Relaxed crystal structures

Sr2OSe (P4/nmm), relaxed in r2SCAN+rVV10:
{"group": "P4/nmm", "origin": 2, "cell": {"a": 4.622, "c": 9.152}, "sites": [["Sr", "2a", 0.75, 0.25, 0], ["Sr", "2c", 0.25, 0.25, 0.3432], ["O", "2c", 0.25, 0.25, 0.0884], ["Se", "2c", 0.25, 0.25, 0.6902]]}

Ca2OSe (P4/nmm), relaxed in r2SCAN+rVV10:
{"group": "P4/nmm", "origin": 2, "cell": {"a": 4.343, "c": 8.639}, "sites": [["Ca", "2a", 0.75, 0.25, 0], ["Ca", "2c", 0.25, 0.25, 0.3403], ["O", "2c", 0.25, 0.25, 0.0845], ["Se", "2c", 0.25, 0.25, 0.685]]}

Ca2OTe (P4/nmm), relaxed in r2SCAN+rVV10:
{"group": "P4/nmm", "origin": 2, "cell": {"a": 4.489, "c": 8.976}, "sites": [["Ca", "2a", 0.75, 0.25, 0], ["Ca", "2c", 0.25, 0.25, 0.3257], ["O", "2c", 0.25, 0.25, 0.0779], ["Te", "2c", 0.25, 0.25, 0.6865]]}

Mg2OSe (P4/nmm), relaxed in r2SCAN+rVV10:
{"group": "P4/nmm", "origin": 2, "cell": {"a": 3.889, "c": 7.987}, "sites": [["Mg", "2a", 0.75, 0.25, 0], ["Mg", "2c", 0.25, 0.25, 0.3334], ["O", "2c", 0.25, 0.25, 0.076], ["Se", "2c", 0.25, 0.25, 0.6695]]}

Sr2OS (P4/nmm), relaxed in r2SCAN+rVV10:
{"group": "P4/nmm", "origin": 2, "cell": {"a": 4.557, "c": 8.994}, "sites": [["Sr", "2a", 0.75, 0.25, 0], ["Sr", "2c", 0.25, 0.25, 0.3495], ["O", "2c", 0.25, 0.25, 0.0913], ["S", "2c", 0.25, 0.25, 0.6868]]}
